Relaxed point defects in C4N4S3 (Pbcn)

Each is one defect in a periodic cell, named by the atoms that it adds and removes. Nearby atoms may have rearranged, and its site needn't be the most stable one. Unless it was free, the lattice is the bulk crystal's, which may come from another functional.

One interstitial N atom (C48N49S36, charge -3), loosely relaxed in r2SCAN+rVV10:
133
Lattice="0 0 10.7607 11.3234 0 0 0 16.7025 0" pbc="T T T"
S 8.206 2.548 0.584
N 8.437 15.692 0.915
S 4.576 2.665 0.965
N 7.548 3.987 0.987
N 0.796 7.621 1.047
N 8.399 7.637 0.976
S 0.964 11.1 1.023
S 4.748 11.097 1.025
S 8.54 11.091 1.019
N 4.608 7.59 1.094
N 4.71 15.835 1.093
N 0.862 15.94 1.125
S 0.559 2.766 1.212
C 8.133 0.049 1.307
N 4.246 4.13 1.436
C 4.423 0.178 1.52
C 1.153 8.619 1.528
C 4.953 8.609 1.539
C 8.744 8.617 1.502
N 1.253 12.583 1.499
N 5.03 12.576 1.51
N 8.802 12.572 1.501
C 0.563 0.235 1.656
C 7.806 1.338 1.767
N 0.563 4.256 1.867
C 4.083 1.444 2.058
C 1.53 9.87 2.08
C 5.32 9.866 2.078
C 9.102 9.862 2.076
C 0.251 1.453 2.306
S 8.031 4.718 2.372
N 9.423 3.976 2.713
S 3.777 4.919 2.69
S 1.891 13.387 2.68
S 5.665 13.383 2.689
S 9.43 13.38 2.682
S 10.817 4.727 3.017
C 7.298 1.43 3.072
C 3.469 1.444 3.32
C 2.217 9.869 3.297
C 6.009 9.87 3.294
C 9.775 9.862 3.3
N 6.954 4.225 3.504
C 11.078 1.355 3.616
C 6.982 0.212 3.719
C 2.588 8.613 3.841
C 6.39 8.62 3.845
C 3.128 0.178 3.856
N 3.303 4.127 3.94
C 10.136 8.62 3.876
N 2.53 12.577 3.858
N 6.298 12.582 3.874
N 10.053 12.575 3.866
C 10.746 0.065 4.071
S 6.973 2.738 4.168
N 2.938 7.599 4.293
N 6.753 7.622 4.323
N 2.844 15.833 4.281
N 6.681 15.918 4.25
S 2.979 2.663 4.418
N 0.014 4.006 4.396
N 10.481 7.64 4.402
S 2.787 11.097 4.352
S 6.572 11.099 4.351
S 10.333 11.098 4.354
N 10.436 15.708 4.455
S 10.701 2.563 4.81
S 4.788 5.721 6.316
S 1.021 5.653 6.394
S 8.554 5.682 6.375
S 0.95 13.962 6.41
S 8.454 14.005 6.401
S 4.661 14.055 6.387
N 4.805 0.856 6.458
N 0.906 9.19 6.487
N 4.675 9.224 6.494
N 8.436 9.21 6.496
N 1.333 0.737 6.6
N 8.508 0.859 6.599
N 5.019 4.231 6.781
N 8.778 4.215 6.902
C 1.216 8.154 6.921
C 4.985 8.182 6.914
C 8.752 8.172 6.919
N 0.635 12.484 6.886
N 8.19 12.521 6.886
N 4.395 12.574 6.879
C 4.471 16.536 6.902
N 1.322 4.216 6.97
C 0.875 16.436 6.975
C 8.212 16.493 6.953
C 5.329 6.909 7.435
C 1.565 6.894 7.469
C 9.102 6.906 7.452
C 0.41 15.195 7.473
C 7.867 15.215 7.459
C 4.111 15.279 7.452
S 5.632 3.427 7.972
S 9.43 3.418 8.073
S 7.567 11.708 8.066
S 11.297 11.707 8.07
S 3.768 11.779 8.069
S 1.915 3.438 8.17
C 2.227 6.918 8.706
C 5.988 6.882 8.674
C 9.774 6.906 8.686
C 7.147 15.198 8.66
C 11.014 15.215 8.675
C 3.446 15.282 8.683
N 6.222 4.204 9.175
N 10.086 4.215 9.24
C 6.336 8.142 9.225
C 2.575 8.189 9.23
C 10.125 8.172 9.218
N 6.902 12.487 9.246
C 6.689 16.441 9.158
C 3.089 16.541 9.232
C 10.671 16.495 9.177
N 10.682 12.523 9.251
N 3.145 12.578 9.259
N 2.533 4.239 9.359
N 6.237 0.744 9.535
N 10.378 0.863 9.526
N 10.442 9.209 9.643
N 2.757 0.863 9.673
S 6.527 5.64 9.75
N 2.887 9.228 9.655
N 6.644 9.178 9.66
S 6.599 13.968 9.722
S 10.429 14.009 9.739
S 2.891 14.062 9.75
S 2.77 5.729 9.824
S 10.321 5.682 9.765

One interstitial S atom (C48N48S37, charge +2), loosely relaxed in r2SCAN+rVV10:
133
Lattice="0 0 10.7607 11.3234 0 0 0 16.7025 0" pbc="T T T"
S 1.084 2.091 0.826
S 4.726 2.724 0.959
S 8.453 2.76 1.001
S 4.757 11.005 0.995
S 8.556 11.045 1.006
N 4.577 7.494 1.109
S 1.012 10.93 1.082
N 0.887 15.327 1.115
N 4.786 15.882 1.071
N 8.703 15.982 1.058
N 8.517 7.507 1.217
S 0.886 4.943 1.33
C 4.481 0.228 1.476
C 8.313 0.279 1.514
N 4.441 4.196 1.464
N 8.191 4.236 1.503
N 0.674 7.392 1.539
C 4.92 8.521 1.539
N 5.058 12.483 1.47
N 8.838 12.533 1.454
C 0.61 16.373 1.541
N 0.753 3.409 1.564
C 8.771 8.571 1.618
N 1.325 12.395 1.554
C 1.082 8.458 1.772
C 0.387 0.996 1.965
C 4.123 1.5 1.998
C 7.924 1.525 2.07
C 5.294 9.782 2.072
C 9.085 9.86 2.125
C 1.532 9.726 2.188
S 3.819 5.003 2.644
S 9.434 13.367 2.629
S 7.512 5.017 2.678
S 1.974 13.198 2.722
S 5.692 13.279 2.654
S 11.054 5.416 3.096
C 11.052 1.251 3.161
C 3.424 1.505 3.219
C 7.249 1.506 3.299
C 5.968 9.782 3.301
C 2.235 9.735 3.409
C 9.724 9.909 3.372
N 10.715 4.058 3.712
C 10.584 0.097 3.841
C 3.038 0.248 3.757
C 6.9 0.233 3.825
N 3.127 4.208 3.802
C 6.319 8.519 3.847
N 6.907 4.198 3.861
C 2.562 8.463 3.948
N 2.577 12.425 3.934
N 6.297 12.481 3.851
N 10.036 12.62 3.861
C 10.056 8.681 3.991
S 10.483 2.604 4.166
N 2.657 15.936 4.185
N 6.578 15.896 4.24
S 2.855 2.726 4.273
N 2.833 7.398 4.334
N 6.646 7.49 4.286
S 6.665 2.719 4.364
S 6.526 11.004 4.368
S 10.275 11.159 4.409
N 10.168 15.842 4.356
N 10.372 7.695 4.525
S 2.818 10.955 4.452
N 0.877 0.943 6.309
S 4.695 13.997 6.309
S 0.886 14.129 6.342
N 4.753 0.836 6.36
S 0.956 5.724 6.41
S 4.774 5.695 6.392
S 8.516 5.726 6.384
S 8.412 14.066 6.404
N 8.599 0.88 6.468
N 4.607 9.193 6.466
N 0.851 9.257 6.545
N 8.311 9.264 6.511
N 4.414 12.528 6.818
N 0.626 12.659 6.846
C 4.476 16.5 6.81
C 0.637 16.626 6.82
N 1.245 4.236 6.865
N 5.048 4.213 6.878
N 8.865 4.254 6.863
C 4.952 8.176 6.916
C 8.648 8.228 6.921
N 8.135 12.593 6.902
C 8.252 16.565 6.918
C 1.163 8.215 6.96
C 9.033 6.968 7.449
C 4.151 15.233 7.363
C 0.336 15.366 7.399
C 1.526 6.94 7.473
C 5.322 6.92 7.462
C 7.879 15.307 7.464
S 1.875 3.41 8.026
S 3.806 11.733 8.013
S 0.004 11.856 8.032
S 5.684 3.415 8.06
S 9.459 3.458 8.065
S 7.522 11.802 8.098
C 3.489 15.226 8.597
C 11.014 15.36 8.644
C 2.229 6.911 8.678
C 5.989 6.923 8.691
C 9.7 6.98 8.675
C 7.213 15.312 8.696
C 3.136 16.484 9.143
N 2.486 4.182 9.244
C 6.345 8.181 9.25
C 10.078 8.23 9.233
N 3.187 12.526 9.206
N 10.702 12.66 9.215
C 6.871 16.575 9.247
C 10.764 16.617 9.244
N 6.301 4.217 9.252
N 10.048 4.268 9.27
C 2.562 8.159 9.269
N 6.921 12.61 9.291
N 2.816 0.807 9.592
N 6.565 0.897 9.708
S 2.873 5.668 9.67
N 6.683 9.195 9.712
N 10.457 9.227 9.701
S 2.939 14.011 9.677
S 10.413 14.132 9.694
N 10.563 0.941 9.764
S 6.548 5.699 9.753
S 10.201 5.765 9.77
N 2.845 9.175 9.764
S 6.665 14.093 9.774

One interstitial S atom (C48N48S37, charge +1, atomic moments summing to 0.7 μB), loosely relaxed in r2SCAN+rVV10:
133
Lattice="0 0 10.7607 11.3234 0 0 0 16.7025 0" pbc="T T T"
S 1.027 2.168 0.832
S 4.69 2.699 1.021
S 8.463 2.74 1.003
S 0.992 10.962 1.041
S 4.758 11.025 0.994
S 8.547 11.074 1.003
N 4.566 7.512 1.115
N 0.708 15.334 1.074
N 4.732 15.87 1.063
N 8.612 15.937 1.059
N 8.453 7.548 1.179
S 1.007 4.911 1.393
N 0.599 7.458 1.412
C 4.452 0.205 1.512
C 8.274 0.254 1.51
N 8.191 4.218 1.495
C 4.912 8.539 1.541
N 1.325 12.426 1.508
N 5.066 12.503 1.462
N 8.84 12.559 1.46
C 0.495 16.409 1.459
N 4.491 4.172 1.564
C 8.739 8.597 1.595
C 1.039 8.497 1.697
C 0.36 1.037 1.918
N 1.208 3.383 1.858
C 4.14 1.469 2.079
C 7.921 1.51 2.067
C 1.509 9.753 2.141
C 5.291 9.801 2.07
C 9.074 9.877 2.11
S 5.696 13.304 2.644
S 9.451 13.39 2.63
S 7.557 5.006 2.687
S 1.969 13.233 2.676
S 3.966 4.959 2.806
S 11.059 5.399 3.009
C 11.117 1.256 3.17
C 3.485 1.465 3.318
C 7.256 1.498 3.3
C 5.964 9.803 3.299
C 2.212 9.748 3.358
C 9.72 9.916 3.352
N 10.691 4.094 3.725
C 10.649 0.104 3.845
C 3.08 0.203 3.826
C 6.885 0.23 3.821
C 6.31 8.54 3.847
N 6.298 12.502 3.841
N 10.052 12.62 3.848
N 6.982 4.191 3.886
C 2.538 8.48 3.906
N 2.57 12.447 3.883
N 3.338 4.156 3.986
C 10.044 8.684 3.97
S 10.587 2.615 4.184
N 2.704 15.877 4.224
N 6.545 15.9 4.236
N 2.828 7.433 4.327
N 6.627 7.509 4.284
S 3.006 2.678 4.426
S 6.717 2.714 4.381
S 2.798 10.972 4.398
S 6.524 11.026 4.363
S 10.288 11.155 4.391
N 10.224 15.864 4.381
N 10.353 7.7 4.51
S 4.674 14 6.325
S 0.912 14.064 6.341
N 4.834 0.825 6.423
N 0.975 0.885 6.395
S 0.956 5.716 6.411
S 4.786 5.707 6.42
S 8.496 5.729 6.381
S 8.377 14.08 6.372
N 8.569 0.893 6.462
N 0.859 9.244 6.509
N 4.617 9.213 6.478
N 8.299 9.265 6.505
N 4.375 12.534 6.834
N 0.634 12.591 6.836
C 4.508 16.493 6.849
N 1.239 4.231 6.875
N 5.06 4.223 6.897
N 8.824 4.254 6.86
C 1.171 8.209 6.94
C 4.959 8.196 6.93
C 8.637 8.231 6.918
N 8.092 12.607 6.87
C 0.683 16.556 6.851
C 8.224 16.572 6.898
C 9.025 6.97 7.442
C 4.138 15.232 7.386
C 0.333 15.29 7.391
C 7.848 15.314 7.44
C 1.534 6.94 7.463
C 5.33 6.941 7.479
S 1.888 3.417 8.035
S 9.442 3.457 8.05
S 3.755 11.743 8.028
S 11.303 11.786 8.002
S 5.689 3.432 8.085
S 7.486 11.811 8.068
C 3.462 15.237 8.612
C 10.953 15.283 8.602
C 2.24 6.923 8.668
C 5.996 6.942 8.709
C 9.707 6.973 8.66
C 7.189 15.317 8.675
C 3.123 16.504 9.146
N 2.533 4.197 9.227
N 10.052 4.267 9.242
C 10.079 8.226 9.218
N 3.139 12.55 9.214
N 10.639 12.578 9.17
C 10.631 16.541 9.17
C 6.851 16.578 9.232
N 6.302 4.232 9.279
C 2.57 8.175 9.252
C 6.348 8.203 9.261
N 6.892 12.62 9.264
N 2.826 0.847 9.565
S 10.341 14.055 9.633
N 6.546 0.901 9.693
N 10.362 0.863 9.658
S 2.887 5.682 9.66
S 10.264 5.76 9.729
N 2.858 9.194 9.737
N 6.675 9.225 9.711
N 10.442 9.227 9.688
S 2.887 14.034 9.69
S 6.552 5.715 9.772
S 6.64 14.102 9.755

One interstitial S atom (C48N48S37, charge -1, atomic moments summing to 0.7 μB), loosely relaxed in r2SCAN+rVV10:
133
Lattice="0 0 10.7607 11.3234 0 0 0 16.7025 0" pbc="T T T"
S 4.493 2.616 0.948
S 8.129 2.58 0.867
N 0.879 7.55 0.995
N 8.247 7.635 1.039
S 0.983 11.035 1.013
S 4.749 10.997 1.012
S 8.513 11.079 1.014
N 8.538 15.778 1.005
S 0.948 2.627 1.085
N 4.634 7.482 1.084
N 0.972 15.828 1.136
N 4.738 15.795 1.086
N 7.459 3.954 1.268
C 4.433 0.128 1.525
C 8.198 0.093 1.46
N 4.283 4.093 1.455
C 4.955 8.511 1.524
C 1.19 8.554 1.495
C 8.659 8.611 1.523
N 1.251 12.513 1.51
N 5.012 12.476 1.505
N 8.797 12.559 1.496
C 0.672 0.151 1.603
N 1.13 4.116 1.615
C 7.813 1.342 2.003
C 4.101 1.39 2.08
C 1.535 9.804 2.072
C 5.308 9.771 2.073
C 9.073 9.851 2.076
C 0.328 1.41 2.158
S 9.933 5.276 2.221
S 7.156 4.805 2.536
S 3.82 4.879 2.72
S 1.87 13.304 2.706
S 5.637 13.274 2.693
S 9.419 13.364 2.68
S 0.44 4.889 2.927
C 7.255 1.341 3.288
C 2.203 9.792 3.299
C 5.984 9.768 3.298
C 9.768 9.852 3.286
C 3.539 1.388 3.366
C 10.928 1.412 3.356
C 2.573 8.53 3.833
C 6.345 8.503 3.834
C 3.183 0.126 3.905
C 6.937 0.08 3.854
C 10.517 0.169 3.888
N 6.817 4.041 3.853
C 10.162 8.613 3.855
N 2.487 12.493 3.889
N 6.264 12.471 3.876
N 10.043 12.563 3.867
N 3.452 4.068 3.997
N 0.389 3.838 4.144
S 10.477 2.767 4.315
N 2.919 7.508 4.271
N 6.672 7.471 4.261
S 10.326 11.082 4.346
N 2.853 15.794 4.327
N 6.628 15.757 4.312
N 10.156 15.857 4.336
S 6.802 2.558 4.416
N 10.545 7.636 4.36
S 2.755 11.011 4.374
S 6.537 10.992 4.364
S 3.125 2.611 4.486
S 4.77 5.691 6.345
S 8.571 5.693 6.333
S 1.041 5.647 6.407
N 4.63 9.201 6.441
N 8.378 9.213 6.426
S 4.673 13.968 6.394
S 8.46 14 6.411
S 0.875 14.065 6.375
N 4.871 0.77 6.513
N 1.075 0.856 6.469
N 0.905 9.189 6.503
N 8.559 0.829 6.571
N 5.043 4.212 6.83
N 8.82 4.226 6.861
C 1.222 8.152 6.928
C 4.955 8.172 6.878
C 8.717 8.186 6.858
N 4.389 12.492 6.882
N 8.177 12.519 6.889
N 0.611 12.583 6.861
C 4.506 16.449 6.932
C 0.714 16.542 6.909
N 1.318 4.198 6.965
C 8.24 16.484 6.965
C 5.318 6.911 7.418
C 9.097 6.931 7.398
C 1.577 6.888 7.469
C 4.117 15.191 7.458
C 7.883 15.21 7.479
C 0.336 15.285 7.451
S 5.668 3.424 8.021
S 11.317 11.781 8.05
S 9.453 3.449 8.056
S 3.757 11.695 8.066
S 7.548 11.705 8.062
S 1.928 3.408 8.151
C 5.99 6.918 8.646
C 9.772 6.945 8.626
C 2.248 6.897 8.699
C 3.427 15.193 8.675
C 7.181 15.194 8.689
C 10.996 15.285 8.682
N 6.282 4.223 9.206
N 10.067 4.264 9.235
C 2.598 8.167 9.228
C 6.321 8.187 9.188
C 10.095 8.215 9.172
N 6.906 12.491 9.249
N 10.705 12.583 9.241
C 6.767 16.446 9.213
C 3.066 16.455 9.211
C 10.651 16.546 9.237
N 2.56 4.212 9.332
N 3.133 12.497 9.251
N 2.738 0.784 9.639
N 6.371 0.76 9.621
N 6.612 9.229 9.619
N 10.388 9.248 9.623
N 10.33 0.868 9.689
S 6.548 5.696 9.712
S 10.329 5.744 9.718
N 2.913 9.204 9.654
S 2.861 13.976 9.739
S 6.625 13.965 9.744
S 10.444 14.059 9.747
S 2.8 5.703 9.8

C in place of one N atom (C49N47S36, charge +1, atomic moments summing to 1.2 μB), loosely relaxed in r2SCAN+rVV10:
132
Lattice="0 0 10.7607 11.3234 0 0 0 16.7025 0" pbc="T T T"
S 0.932 2.688 0.954
S 4.685 2.664 1.004
S 8.411 2.659 0.956
S 0.998 10.968 1.01
S 4.769 11 1.005
S 8.545 10.998 1.003
N 4.619 7.485 1.093
N 8.417 7.479 1.091
N 1.045 15.814 1.099
N 4.802 15.849 1.092
N 8.595 15.849 1.056
N 0.867 7.423 1.177
C 0.713 0.147 1.519
C 4.482 0.177 1.531
C 8.259 0.172 1.493
N 4.419 4.141 1.498
N 8.162 4.138 1.455
C 4.952 8.511 1.53
C 8.733 8.511 1.529
N 1.276 12.446 1.495
N 5.048 12.477 1.494
N 8.825 12.478 1.483
C 1.185 8.474 1.567
C 0.57 4.079 1.679
C 0.366 1.409 2.044
C 7.901 1.432 2.041
C 4.13 1.441 2.073
C 1.545 9.747 2.084
C 5.316 9.772 2.072
C 9.088 9.774 2.074
S 3.82 4.945 2.696
S 7.554 4.935 2.653
S 1.898 13.245 2.683
S 5.671 13.268 2.687
S 9.439 13.267 2.679
S 11.31 5.097 2.789
C 3.455 1.446 3.3
C 7.262 1.431 3.287
C 11.017 1.46 3.253
C 2.218 9.757 3.314
C 5.989 9.77 3.3
C 9.755 9.774 3.306
C 3.086 0.186 3.843
C 6.913 0.169 3.837
C 10.63 0.215 3.818
C 6.344 8.505 3.839
C 10.099 8.508 3.849
N 3.185 4.15 3.881
N 6.975 4.131 3.861
C 2.567 8.496 3.864
N 2.51 12.459 3.884
N 6.286 12.469 3.879
N 10.052 12.474 3.875
N 10.658 4.18 3.971
N 2.875 7.46 4.3
N 6.669 7.473 4.27
N 10.405 7.471 4.282
N 6.588 15.845 4.281
N 2.738 15.865 4.277
N 10.283 15.898 4.26
S 2.921 2.672 4.377
S 6.73 2.657 4.37
S 10.455 2.683 4.373
S 2.776 10.981 4.379
S 6.546 10.989 4.372
S 10.311 10.996 4.375
N 0.949 0.899 6.4
N 4.797 0.862 6.446
S 0.98 5.702 6.404
S 4.754 5.694 6.385
S 8.518 5.69 6.394
S 8.449 14.033 6.39
S 0.877 14.084 6.374
S 4.673 14.054 6.38
N 8.616 0.841 6.473
N 0.855 9.207 6.492
N 4.629 9.206 6.464
N 8.395 9.203 6.467
N 1.245 4.218 6.884
N 5.018 4.214 6.875
N 8.806 4.21 6.877
C 1.179 8.18 6.934
C 4.951 8.179 6.907
C 8.717 8.175 6.91
N 0.616 12.612 6.876
N 4.408 12.575 6.868
N 8.182 12.555 6.88
C 4.472 16.541 6.9
C 8.272 16.522 6.915
C 0.659 16.578 6.876
C 0.334 15.319 7.444
C 4.119 15.28 7.448
C 1.533 6.917 7.479
C 5.305 6.917 7.454
C 9.073 6.915 7.459
C 7.901 15.262 7.456
S 1.857 3.411 8.072
S 5.636 3.418 8.068
S 9.413 3.416 8.077
S 0.016 11.811 8.075
S 3.794 11.77 8.056
S 7.556 11.757 8.068
C 2.202 6.91 8.708
C 5.974 6.917 8.683
C 9.746 6.923 8.686
C 3.445 15.276 8.675
C 7.219 15.262 8.679
C 11.013 15.321 8.687
C 6.337 8.177 9.227
C 10.116 8.183 9.225
N 3.172 12.566 9.245
C 3.071 16.529 9.228
C 6.855 16.523 9.219
N 2.457 4.2 9.28
N 6.254 4.216 9.26
N 10.027 4.214 9.271
C 2.566 8.17 9.253
N 6.936 12.56 9.254
N 10.736 12.617 9.27
C 10.694 16.582 9.254
N 2.719 0.836 9.693
N 6.523 0.847 9.657
N 10.418 0.904 9.734
N 2.895 9.2 9.686
N 6.671 9.202 9.668
N 10.457 9.208 9.66
S 2.903 14.042 9.74
S 6.662 14.036 9.745
S 2.754 5.679 9.767
S 6.525 5.694 9.753
S 10.282 5.698 9.757
S 10.467 14.09 9.762

C in place of one N atom (C49N47S36, charge -1), loosely relaxed in r2SCAN+rVV10:
132
Lattice="0 0 10.7607 11.3234 0 0 0 16.7025 0" pbc="T T T"
S 0.902 2.63 0.953
S 4.624 2.65 1.01
S 8.47 2.645 1.016
N 0.836 7.594 1.005
S 4.773 11.018 1.009
S 8.552 11.049 1.013
S 0.998 11.064 1.01
N 1.019 15.783 1.048
N 4.639 7.508 1.087
N 8.394 7.545 1.097
N 4.8 15.847 1.101
N 8.552 15.826 1.084
C 0.62 4.154 1.435
C 0.691 0.105 1.508
C 4.457 0.167 1.541
C 8.255 0.158 1.53
N 4.335 4.127 1.492
N 8.146 4.117 1.485
C 4.965 8.533 1.531
C 1.18 8.588 1.505
C 8.736 8.565 1.541
N 1.271 12.542 1.499
N 5.043 12.497 1.498
N 8.822 12.528 1.503
C 0.344 1.366 2.027
C 4.079 1.425 2.078
C 7.905 1.421 2.073
C 1.546 9.835 2.073
C 5.323 9.795 2.076
C 9.103 9.826 2.082
S 3.673 4.915 2.666
S 7.558 4.914 2.687
S 11.289 4.968 2.651
S 1.888 13.34 2.69
S 5.664 13.296 2.687
S 9.444 13.336 2.686
C 3.394 1.42 3.3
C 7.221 1.421 3.295
C 10.999 1.427 3.266
C 2.218 9.827 3.299
C 5.996 9.795 3.303
C 9.772 9.832 3.309
C 3.057 0.156 3.848
C 6.861 0.16 3.837
C 10.631 0.186 3.847
C 6.353 8.534 3.849
C 2.581 8.566 3.839
N 3.121 4.116 3.883
N 6.92 4.126 3.875
N 10.626 4.182 3.922
C 10.125 8.581 3.878
N 2.506 12.529 3.875
N 6.283 12.498 3.876
N 10.059 12.54 3.879
S 10.441 2.657 4.323
N 2.92 7.545 4.285
N 6.678 7.509 4.294
N 2.766 15.825 4.3
N 6.532 15.837 4.28
N 10.308 15.869 4.313
S 2.819 2.64 4.358
S 6.658 2.644 4.357
N 10.454 7.579 4.371
S 2.771 11.05 4.365
S 6.549 11.019 4.368
S 10.323 11.06 4.371
S 0.984 5.682 6.367
S 4.774 5.684 6.382
S 8.564 5.688 6.397
S 0.886 14.032 6.387
S 4.667 14.012 6.378
S 8.44 14.047 6.389
N 1.063 0.839 6.513
N 4.813 0.828 6.467
N 8.516 0.876 6.506
N 0.883 9.208 6.472
N 4.645 9.198 6.472
N 8.404 9.199 6.497
N 1.277 4.21 6.86
N 5.056 4.209 6.873
N 8.804 4.21 6.894
C 1.192 8.171 6.903
C 4.964 8.168 6.912
C 8.739 8.173 6.934
N 4.398 12.535 6.873
N 0.625 12.551 6.877
N 8.172 12.565 6.874
C 0.71 16.513 6.929
C 4.485 16.5 6.898
C 8.22 16.533 6.923
C 1.538 6.905 7.441
C 4.122 15.24 7.442
C 5.32 6.906 7.455
C 9.105 6.911 7.471
C 0.337 15.25 7.46
C 7.882 15.263 7.459
S 1.903 3.415 8.047
S 5.67 3.411 8.065
S 9.448 3.424 8.078
S 0.005 11.749 8.065
S 3.776 11.748 8.069
S 7.558 11.763 8.064
C 2.205 6.905 8.675
C 5.991 6.908 8.684
C 9.781 6.912 8.699
C 3.455 15.247 8.672
C 10.985 15.245 8.685
C 7.212 15.257 8.688
N 2.537 4.217 9.224
C 2.569 8.167 9.214
C 6.346 8.172 9.226
C 10.125 8.18 9.235
C 3.126 16.52 9.206
C 6.848 16.517 9.232
C 10.603 16.504 9.22
N 6.278 4.211 9.258
N 10.069 4.222 9.263
N 3.164 12.55 9.259
N 10.704 12.545 9.255
N 6.934 12.551 9.258
N 10.237 0.825 9.636
N 2.846 0.872 9.612
N 2.907 9.194 9.646
N 6.517 0.842 9.666
N 6.666 9.202 9.663
N 10.431 9.219 9.662
S 2.896 14.032 9.744
S 2.739 5.687 9.758
S 6.544 5.687 9.754
S 10.352 5.691 9.769
S 6.666 14.03 9.752
S 10.44 14.023 9.754

C in place of one S atom (C49N48S35, charge -1, atomic moments summing to 0.6 μB), loosely relaxed in r2SCAN+rVV10:
132
Lattice="0 0 10.7607 11.3234 0 0 0 16.7025 0" pbc="T T T"
S 8.502 2.638 1.014
S 0.895 2.662 1.047
S 4.636 2.651 1.029
N 0.845 7.562 1.045
S 0.994 11.044 1.013
S 4.772 11.018 1.011
S 8.545 11.051 1.014
N 1.026 15.832 1.038
N 4.635 7.511 1.085
N 8.379 7.552 1.077
N 4.798 15.847 1.106
N 8.549 15.819 1.079
C 0.692 0.14 1.52
C 4.457 0.166 1.549
C 8.259 0.153 1.524
N 4.336 4.128 1.504
N 8.208 4.115 1.491
C 4.966 8.534 1.532
C 1.185 8.566 1.526
C 8.729 8.566 1.53
N 1.265 12.524 1.499
N 5.042 12.496 1.502
N 8.817 12.528 1.509
N 0.571 4.209 1.598
C 0.333 1.386 2.077
C 4.084 1.423 2.09
C 7.919 1.418 2.068
C 1.549 9.821 2.082
C 5.326 9.794 2.077
C 9.1 9.822 2.076
C 11.315 4.515 2.687
S 3.681 4.916 2.682
S 7.629 4.916 2.694
S 1.883 13.33 2.685
S 5.661 13.297 2.691
S 9.44 13.33 2.695
C 3.397 1.419 3.31
C 7.233 1.422 3.289
C 10.982 1.385 3.301
C 2.226 9.821 3.304
C 6 9.793 3.303
C 9.777 9.82 3.299
C 6.862 0.165 3.831
N 10.738 4.209 3.776
C 6.361 8.533 3.848
C 10.625 0.14 3.859
C 3.059 0.154 3.855
N 3.103 4.115 3.886
N 6.976 4.127 3.873
C 2.597 8.565 3.85
C 10.142 8.565 3.853
N 2.507 12.53 3.872
N 6.281 12.498 3.879
N 10.059 12.527 3.882
S 6.68 2.649 4.349
S 10.42 2.662 4.33
N 6.692 7.51 4.295
N 2.947 7.551 4.303
N 10.485 7.561 4.331
N 2.77 15.82 4.301
N 6.523 15.846 4.276
N 10.292 15.832 4.344
S 2.812 2.638 4.364
S 6.552 11.019 4.369
S 10.329 11.045 4.364
S 2.779 11.052 4.363
S 0.995 5.687 6.36
S 4.782 5.682 6.384
S 8.578 5.699 6.391
S 0.887 14.023 6.387
S 4.66 14.038 6.388
S 8.437 14.05 6.385
N 1.077 0.829 6.52
N 4.804 0.844 6.47
N 8.491 0.893 6.521
N 0.881 9.217 6.47
N 4.656 9.203 6.482
N 8.427 9.204 6.494
N 1.274 4.219 6.872
N 5.055 4.206 6.877
N 8.817 4.223 6.893
C 1.192 8.179 6.895
C 4.975 8.17 6.914
C 8.76 8.178 6.934
N 0.623 12.543 6.881
N 4.395 12.56 6.884
N 8.168 12.57 6.877
C 0.717 16.503 6.93
C 4.472 16.521 6.91
C 8.21 16.539 6.922
C 1.542 6.913 7.433
C 5.329 6.906 7.454
C 9.12 6.916 7.474
C 0.338 15.242 7.459
C 4.109 15.261 7.456
C 7.877 15.266 7.456
S 1.89 3.423 8.063
S 5.667 3.407 8.069
S 9.444 3.422 8.076
S 0.003 11.743 8.07
S 3.774 11.767 8.077
S 7.555 11.765 8.065
C 2.211 6.92 8.666
C 6 6.906 8.684
C 9.787 6.916 8.708
C 10.981 15.243 8.682
C 3.44 15.268 8.686
C 7.208 15.26 8.685
N 2.519 4.222 9.246
C 2.568 8.183 9.206
C 6.352 8.171 9.225
C 10.134 8.183 9.245
C 3.106 16.54 9.221
C 6.844 16.519 9.233
C 10.601 16.503 9.213
N 6.278 4.206 9.261
N 10.059 4.215 9.269
N 10.704 12.54 9.26
N 3.158 12.568 9.266
N 6.931 12.556 9.258
N 10.239 0.827 9.625
N 2.825 0.892 9.625
N 2.898 9.21 9.646
N 6.512 0.841 9.672
S 2.752 5.7 9.744
N 6.668 9.204 9.658
N 10.443 9.222 9.671
S 6.548 5.682 9.754
S 10.332 5.685 9.776
S 2.884 14.048 9.754
S 6.661 14.034 9.751
S 10.436 14.019 9.75
